Relaxed structures: P6/mmm TaB2(10-11) on Fm-3m NiO(100)

4 cells of TaB2(10-11) on 3 of NiO(100), with [1-210] along [01-1]; the film is strained by +3.6% and −4.9% in the plane and +0.8% along its normal. The learned potential PET-MAD placed the film on the substrate, for up to three pairs of terminations. DFT then relaxed up to 6 Å on each side of the interface, with the rest of the substrate held and the rest of the film rigid, and the same atoms of each slab alone.

The strained slab of P6/mmm TaB2(10-11) alone (48 B and 24 Ta atoms), relaxed in r2SCAN+rVV10:
72
Lattice="0 5.8625 0 -8.8091 0 0 0 0 25.6" pbc="T T F"
B -6.983 1.437 7.257
B -2.578 2.903 7.257
B -6.983 4.368 7.257
B -2.578 5.834 7.257
B -1.902 1.437 7.647
B -6.307 2.903 7.647
B -1.902 4.368 7.647
B -6.307 5.834 7.647
Ta -4.401 1.437 7.674
Ta -8.805 2.903 7.673
Ta -4.401 4.368 7.674
Ta -8.806 5.834 7.673
B -0.806 1.437 9.32
B -5.211 2.903 9.32
B -0.806 4.368 9.32
B -5.211 5.834 9.32
Ta -7.074 1.437 9.667
Ta -2.67 2.903 9.667
Ta -7.074 4.368 9.667
Ta -2.67 5.834 9.667
B -4.594 1.437 9.997
B -0.189 2.903 9.997
B -4.594 4.368 9.997
B -0.189 5.834 9.997
B -3.431 1.437 11.391
B -7.835 2.903 11.391
B -3.431 4.368 11.391
B -7.835 5.834 11.391
Ta -0.927 1.437 11.764
Ta -5.332 2.903 11.764
Ta -0.927 4.368 11.764
Ta -5.332 5.834 11.764
B -7.277 1.437 12.101
B -2.873 2.903 12.101
B -7.277 4.368 12.101
B -2.873 5.834 12.101
B -6.127 1.437 13.499
B -1.723 2.902 13.499
B -6.127 4.368 13.499
B -1.723 5.834 13.499
Ta -3.654 1.436 13.846
Ta -8.059 2.902 13.846
Ta -3.654 4.367 13.846
Ta -8.059 5.833 13.846
B -1.166 1.437 14.196
B -5.57 2.903 14.196
B -1.166 4.369 14.196
B -5.57 5.834 14.196
B -0.018 1.437 15.584
B -4.423 2.903 15.584
B -0.018 4.368 15.584
B -4.423 5.834 15.584
Ta -6.352 1.436 15.929
Ta -1.948 2.901 15.929
Ta -6.352 4.367 15.929
Ta -1.948 5.833 15.929
B -3.825 1.438 16.274
B -8.23 2.903 16.274
B -3.825 4.369 16.274
B -8.23 5.834 16.274
B -2.711 1.438 17.895
Ta -0.233 1.438 17.923
B -7.115 2.904 17.895
Ta -4.638 2.904 17.923
B -2.711 4.37 17.895
Ta -0.233 4.369 17.923
B -7.115 5.835 17.895
Ta -4.638 5.835 17.923
B -6.445 1.438 18.328
B -2.04 2.904 18.328
B -6.445 4.369 18.328
B -2.04 5.835 18.328
